Relaxed structures from a DFT study of an adlayer of Cp on Al/Ir-terminated IrAl(110)

They can include metastable forms and reference structures, such as a clean host or a free molecule. Learned potentials proposed many of the starting structures, and made any amorphous part.

A slab (56 Al, 40 C, 40 H and 56 Ir atoms), relaxed in rev-vdW-DF2 with the first 56 atoms held:
192
Lattice="14.7277 0 0 -4.9092 12.1497 0 0 0 25" pbc="T T F"
Al 3.682 0 6
Al 11.046 0 6
Ir 1.227 0.868 6
Ir 8.591 0.868 6
Al 6.137 1.736 6
Al 13.5 1.736 6
Ir 3.682 2.603 6
Ir 11.046 2.603 6
Al 1.227 3.471 6
Al 8.591 3.471 6
Ir -1.227 4.339 6
Ir 6.137 4.339 6
Al 3.682 5.207 6
Al 11.046 5.207 6
Ir 1.227 6.075 6
Ir 8.591 6.075 6
Al -1.227 6.943 6
Al 6.137 6.943 6
Ir 3.682 7.811 6
Ir 11.046 7.811 6
Al 1.227 8.678 6
Al 8.591 8.678 6
Ir -1.227 9.546 6
Ir 6.137 9.546 6
Al -3.682 10.414 6
Al 3.682 10.414 6
Ir 1.227 11.282 6
Ir 8.591 11.282 6
Al 0 0 8.126
Al 7.364 0 8.126
Ir 4.909 0.868 8.126
Ir 12.273 0.868 8.126
Al 2.455 1.736 8.126
Al 9.819 1.736 8.126
Ir 0 2.603 8.126
Ir 7.364 2.603 8.126
Al 4.909 3.471 8.126
Al 12.273 3.471 8.126
Ir 2.455 4.339 8.126
Ir 9.819 4.339 8.126
Al 0 5.207 8.126
Al 7.364 5.207 8.126
Ir -2.455 6.075 8.126
Ir 4.909 6.075 8.126
Al 2.455 6.943 8.126
Al 9.819 6.943 8.126
Ir 0 7.811 8.126
Ir 7.364 7.811 8.126
Al -2.455 8.678 8.126
Al 4.909 8.678 8.126
Ir 2.455 9.546 8.126
Ir 9.819 9.546 8.126
Al 0 10.414 8.126
Al 7.364 10.414 8.126
Ir -2.455 11.282 8.126
Ir 4.909 11.282 8.126
Ir 1.225 0.869 10.229
Ir 8.588 0.872 10.223
Ir 3.696 2.566 10.216
Ir 11.047 2.611 10.239
Ir -1.243 4.347 10.229
Ir 6.151 4.332 10.207
Al 3.69 5.2 10.243
Ir 1.208 6.104 10.207
Ir 8.607 6.06 10.192
Ir 3.696 7.802 10.206
Ir 11.049 7.815 10.204
Ir -1.224 9.534 10.23
Ir 6.109 9.57 10.219
Ir 1.23 11.284 10.2
Ir 8.592 11.269 10.213
Al 3.672 0 10.266
Al 11.044 0.003 10.272
Al 6.151 1.736 10.293
Al 13.495 1.744 10.301
Al 1.224 3.466 10.258
Al 8.583 3.465 10.28
Al 11.057 5.2 10.265
Al 6.138 6.944 10.27
Al -1.214 6.955 10.296
Al 1.232 8.679 10.283
Al 8.587 8.678 10.263
Al -3.695 10.409 10.283
Al 3.674 10.412 10.282
Ir 2.458 4.352 12.229
Al 9.781 1.761 12.349
Al 4.895 3.474 12.305
Ir 9.835 4.356 12.333
Ir 12.243 6.073 12.346
Al 2.477 6.912 12.331
Ir 7.359 7.796 12.267
Ir -2.453 11.306 12.348
Al 7.351 0.004 12.377
Al 14.715 0.022 12.374
Ir 4.884 0.839 12.366
Ir 12.253 0.764 12.362
Ir 0.018 2.63 12.368
Ir 7.359 2.637 12.438
Al -0.027 5.202 12.359
Al 7.354 5.214 12.362
Ir 4.86 6.078 12.384
Al 9.802 6.968 12.371
Al -2.456 8.677 12.395
Al 4.902 8.656 12.424
Ir 9.81 9.506 12.406
Ir 2.411 9.581 12.362
Al 0.015 10.428 12.364
Al 7.372 10.369 12.427
Ir 4.916 11.264 12.4
Ir 0.043 7.889 12.456
Al 2.431 1.801 12.622
Al 12.343 3.354 12.676
C 10.189 0.339 14.279
C 9.978 5.325 14.335
C 11.177 6.214 14.326
C 1.418 7.643 14.252
C -1.521 11.147 14.334
C -0.274 11.973 14.347
H 1.232 2.618 14.437
H 1.871 6.647 14.43
C 11.637 0.59 14.5
H 9.453 1.121 14.523
C 4.236 1.199 14.484
C 10.449 3.964 14.454
C 12.332 5.36 14.453
C 2.326 8.818 14.485
C -2.639 12.059 14.46
C 2.771 1.301 14.617
H 6.09 2.826 14.565
C 0.168 2.893 14.574
C 11.919 3.946 14.583
H 5.736 4.836 14.616
C 4.911 5.558 14.553
H 9.305 10.369 14.611
C 4.987 11.121 14.648
C 7.165 2.68 14.716
H 7.645 8.304 14.662
C 9.661 9.328 14.665
H 3.236 4.022 14.82
H 9.05 5.674 14.776
H 11.148 7.205 14.777
H 3.355 8.559 14.757
H -1.511 10.147 14.758
H 0.628 11.581 14.806
H 9.829 3.201 14.917
H -1.491 5.69 14.948
C 0.159 7.937 14.898
H -3.578 11.756 14.922
H 7.234 0.426 15.026
H 11.918 1.542 14.956
H 4.857 1.905 15.027
H 0.719 5.059 14.994
H 3.997 10.79 14.953
C 3.665 4.981 15.12
H -0.592 7.194 15.146
C 8.62 8.4 15.147
C 7.193 11.528 15.193
H 14.217 0.87 15.313
H 6.056 7.357 15.318
C 6.196 10.595 15.271
C 7.469 1.415 15.417
H 12.358 3.376 15.407
C 0.252 4.144 15.358
C 5.169 6.736 15.404
H 2.422 1.84 15.507
C -0.366 1.921 15.538
C 1.613 9.63 15.462
H 7.461 4.782 15.557
H 8.177 11.416 15.641
C 7.624 3.711 15.67
C 0.364 9.116 15.701
C 10.728 9.201 15.671
H 6.265 9.621 15.75
H -3.106 9.813 15.723
H 2.038 10.502 15.964
C 3.243 5.762 16.168
C 4.177 6.847 16.344
C 9.036 7.785 16.302
H -0.365 9.519 16.404
C 8.079 1.679 16.613
C -0.153 3.911 16.645
C 10.336 8.305 16.64
C -0.542 2.522 16.756
C 8.153 3.114 16.78
H 2.367 5.577 16.789
H 8.475 7.055 16.886
H 4.102 7.616 17.114
H 8.439 0.94 17.329
H -0.145 4.629 17.466
H 10.902 8.048 17.536
H 13.853 2.035 17.673
H 8.537 3.625 17.663

A slab (56 Al, 40 C, 40 H and 56 Ir atoms), relaxed in rev-vdW-DF2 with the first 56 atoms held:
192
Lattice="14.7277 0 0 -4.9092 12.1497 0 0 0 25" pbc="T T F"
Al 3.682 0 6
Al 11.046 0 6
Ir 1.227 0.868 6
Ir 8.591 0.868 6
Al 6.137 1.736 6
Al 13.5 1.736 6
Ir 3.682 2.603 6
Ir 11.046 2.603 6
Al 1.227 3.471 6
Al 8.591 3.471 6
Ir -1.227 4.339 6
Ir 6.137 4.339 6
Al 3.682 5.207 6
Al 11.046 5.207 6
Ir 1.227 6.075 6
Ir 8.591 6.075 6
Al -1.227 6.943 6
Al 6.137 6.943 6
Ir 3.682 7.811 6
Ir 11.046 7.811 6
Al 1.227 8.678 6
Al 8.591 8.678 6
Ir -1.227 9.546 6
Ir 6.137 9.546 6
Al -3.682 10.414 6
Al 3.682 10.414 6
Ir 1.227 11.282 6
Ir 8.591 11.282 6
Al 0 0 8.126
Al 7.364 0 8.126
Ir 4.909 0.868 8.126
Ir 12.273 0.868 8.126
Al 2.455 1.736 8.126
Al 9.819 1.736 8.126
Ir 0 2.603 8.126
Ir 7.364 2.603 8.126
Al 4.909 3.471 8.126
Al 12.273 3.471 8.126
Ir 2.455 4.339 8.126
Ir 9.819 4.339 8.126
Al 0 5.207 8.126
Al 7.364 5.207 8.126
Ir -2.455 6.075 8.126
Ir 4.909 6.075 8.126
Al 2.455 6.943 8.126
Al 9.819 6.943 8.126
Ir 0 7.811 8.126
Ir 7.364 7.811 8.126
Al -2.455 8.678 8.126
Al 4.909 8.678 8.126
Ir 2.455 9.546 8.126
Ir 9.819 9.546 8.126
Al 0 10.414 8.126
Al 7.364 10.414 8.126
Ir -2.455 11.282 8.126
Ir 4.909 11.282 8.126
Ir 1.211 0.883 10.204
Ir 8.589 0.87 10.219
Ir 3.694 2.594 10.174
Ir 11.049 2.61 10.24
Ir -1.24 4.33 10.242
Ir 6.151 4.333 10.207
Al 3.69 5.212 10.244
Ir 1.213 6.094 10.193
Ir 8.608 6.058 10.191
Ir 3.693 7.809 10.211
Ir 11.047 7.817 10.199
Ir 6.113 9.574 10.221
Ir 1.222 11.28 10.24
Ir 8.597 11.267 10.219
Al 6.146 1.739 10.295
Al 13.498 1.74 10.316
Al 1.218 3.477 10.251
Al 8.586 3.466 10.284
Al 11.052 5.197 10.267
Al -1.225 6.943 10.26
Al 6.142 6.947 10.264
Al 1.227 8.681 10.278
Al 8.59 8.682 10.271
Ir -1.212 9.544 10.251
Al -3.684 10.418 10.292
Al 3.676 10.413 10.277
Al -1.229 12.147 10.262
Al 6.136 12.147 10.272
Ir 2.465 4.343 12.227
Al 4.888 3.469 12.333
Ir 9.843 4.363 12.346
Ir 12.248 6.08 12.328
Ir 7.364 7.793 12.261
Ir -2.445 11.343 12.328
Al 7.337 0.015 12.364
Al 14.719 0.011 12.4
Ir 12.247 0.764 12.36
Ir 4.849 0.885 12.351
Al 2.459 1.769 12.359
Al 9.78 1.762 12.355
Ir 0.067 2.61 12.407
Ir 7.358 2.62 12.43
Al -0.012 5.18 12.372
Al 7.368 5.206 12.368
Ir 4.886 6.067 12.378
Al 2.495 6.906 12.371
Al 9.801 6.976 12.373
Ir 0.044 7.767 12.37
Al -2.449 8.683 12.372
Al 4.928 8.652 12.428
Ir 2.44 9.507 12.364
Ir 9.842 9.524 12.413
Ir 4.913 11.271 12.399
Al 7.394 10.354 12.483
Al 12.355 3.347 12.649
Al -0.016 10.45 12.588
C 10.196 0.26 14.317
C 10.029 5.345 14.348
C 11.23 6.231 14.319
H -1.856 10.98 14.343
C 12.392 5.385 14.438
C 1.029 7.641 14.384
C 2.232 8.531 14.38
C 11.645 0.556 14.487
C 4.258 0.744 14.538
H 6.022 2.664 14.538
C 10.5 3.985 14.462
C -0.146 8.477 14.464
C 1.745 9.887 14.461
H 9.446 1.012 14.598
H 1.323 2.379 14.572
C 0.297 2.792 14.614
C 11.974 3.969 14.561
H 5.652 4.828 14.63
C 4.939 5.661 14.563
C 0.261 9.907 14.561
H 9.597 10.437 14.647
C 5.066 11.017 14.637
C -1.877 12.059 14.593
H 5.198 0.215 14.734
C 7.111 2.634 14.675
C 9.932 9.388 14.671
H 9.109 5.694 14.811
H 11.208 7.226 14.755
H 3.166 8.205 14.84
H 9.889 3.22 14.937
H 3.117 4.357 14.932
H -1.421 5.737 14.912
H 1.087 6.661 14.851
H -1.063 8.124 14.943
H 7.951 8.337 14.897
H 11.901 1.501 14.972
H 1.043 4.897 14.962
H 4.117 10.621 14.988
H 2.321 10.666 14.956
H 7.223 0.408 15.111
C 7.276 11.481 15.105
C 3.661 5.264 15.199
H 6.345 7.309 15.218
C 6.319 10.508 15.182
C 0.449 4.073 15.344
C 8.945 8.493 15.306
H 14.052 0.91 15.39
C 7.47 1.417 15.433
H 12.425 3.38 15.362
H 7.397 4.787 15.392
C 5.389 6.814 15.368
H -0.141 10.457 15.42
C 4.01 1.792 15.527
H -2.712 9.874 15.48
H 8.285 11.375 15.494
C 2.185 0.424 15.572
C -0.426 1.945 15.577
C 7.55 3.725 15.572
C -3.617 9.281 15.557
H 6.437 9.519 15.614
H 4.716 2.56 15.834
H -3.667 12.134 15.886
C 2.791 1.579 16.14
C 3.399 6.099 16.252
C 4.472 7.065 16.356
C 9.473 7.943 16.444
C 8.067 1.756 16.616
C -0.083 3.963 16.598
C 10.812 8.454 16.613
C -0.628 2.628 16.745
C 8.109 3.201 16.703
H 2.361 2.186 16.936
H 2.544 6.035 16.927
H 8.974 7.244 17.116
H 4.542 7.845 17.115
H 8.428 1.065 17.377
H -0.078 4.729 17.374
H 8.506 3.768 17.545
H -3.257 8.231 17.452
H 13.632 2.236 17.648

A slab (56 Al and 56 Ir atoms), relaxed in rev-vdW-DF2 with the first 56 atoms held:
112
Lattice="14.7277 0 0 -4.9092 12.1497 0 0 0 25" pbc="T T F"
Al 3.682 0 6
Al 11.046 0 6
Ir 1.227 0.868 6
Ir 8.591 0.868 6
Al 6.137 1.736 6
Al 13.5 1.736 6
Ir 3.682 2.603 6
Ir 11.046 2.603 6
Al 1.227 3.471 6
Al 8.591 3.471 6
Ir -1.227 4.339 6
Ir 6.137 4.339 6
Al 3.682 5.207 6
Al 11.046 5.207 6
Ir 1.227 6.075 6
Ir 8.591 6.075 6
Al -1.227 6.943 6
Al 6.137 6.943 6
Ir 3.682 7.811 6
Ir 11.046 7.811 6
Al 1.227 8.678 6
Al 8.591 8.678 6
Ir -1.227 9.546 6
Ir 6.137 9.546 6
Al -3.682 10.414 6
Al 3.682 10.414 6
Ir 1.227 11.282 6
Ir 8.591 11.282 6
Al 0 0 8.126
Al 7.364 0 8.126
Ir 4.909 0.868 8.126
Ir 12.273 0.868 8.126
Al 2.455 1.736 8.126
Al 9.819 1.736 8.126
Ir 0 2.603 8.126
Ir 7.364 2.603 8.126
Al 4.909 3.471 8.126
Al 12.273 3.471 8.126
Ir 2.455 4.339 8.126
Ir 9.819 4.339 8.126
Al 0 5.207 8.126
Al 7.364 5.207 8.126
Ir -2.455 6.075 8.126
Ir 4.909 6.075 8.126
Al 2.455 6.943 8.126
Al 9.819 6.943 8.126
Ir 0 7.811 8.126
Ir 7.364 7.811 8.126
Al -2.455 8.678 8.126
Al 4.909 8.678 8.126
Ir 2.455 9.546 8.126
Ir 9.819 9.546 8.126
Al 0 10.414 8.126
Al 7.364 10.414 8.126
Ir -2.455 11.282 8.126
Ir 4.909 11.282 8.126
Ir 1.229 0.866 10.196
Ir 8.593 0.866 10.196
Ir 3.684 2.602 10.196
Ir 11.048 2.601 10.196
Ir -1.225 4.337 10.196
Ir 6.138 4.337 10.196
Ir 1.229 6.073 10.196
Ir 8.593 6.072 10.196
Ir 3.684 7.809 10.196
Ir 11.048 7.808 10.196
Ir -1.226 9.544 10.196
Ir 6.138 9.544 10.196
Ir 1.229 11.28 10.196
Ir 8.593 11.279 10.196
Al 6.138 1.734 10.268
Al 13.502 1.733 10.269
Al 1.229 3.469 10.269
Al 8.593 3.469 10.268
Al 3.684 5.205 10.268
Al 11.048 5.205 10.268
Al -1.225 6.94 10.268
Al 6.138 6.941 10.268
Al 1.229 8.676 10.268
Al 8.593 8.676 10.268
Al -3.68 10.412 10.268
Al 3.683 10.412 10.268
Al -1.226 12.148 10.268
Al 6.138 12.148 10.268
Ir 4.912 0.865 12.273
Ir 12.275 0.863 12.273
Ir 0.004 2.6 12.274
Ir 7.367 2.599 12.272
Ir 2.457 4.335 12.273
Ir 9.822 4.335 12.272
Ir -2.451 6.069 12.273
Ir 4.913 6.071 12.273
Ir 0.004 7.807 12.273
Ir 7.367 7.806 12.272
Ir 2.457 9.543 12.272
Ir 9.822 9.541 12.272
Ir -2.453 11.278 12.273
Ir 4.912 11.278 12.272
Al 2.457 1.732 12.507
Al 9.821 1.732 12.505
Al 4.912 3.468 12.506
Al 12.277 3.467 12.507
Al 0.003 5.204 12.507
Al 7.367 5.203 12.505
Al 2.458 6.939 12.506
Al 9.822 6.939 12.505
Al -2.451 8.674 12.506
Al 4.912 8.675 12.505
Al 0.002 10.411 12.506
Al 7.367 10.409 12.505
Al -4.907 12.146 12.507
Al 2.457 12.146 12.505
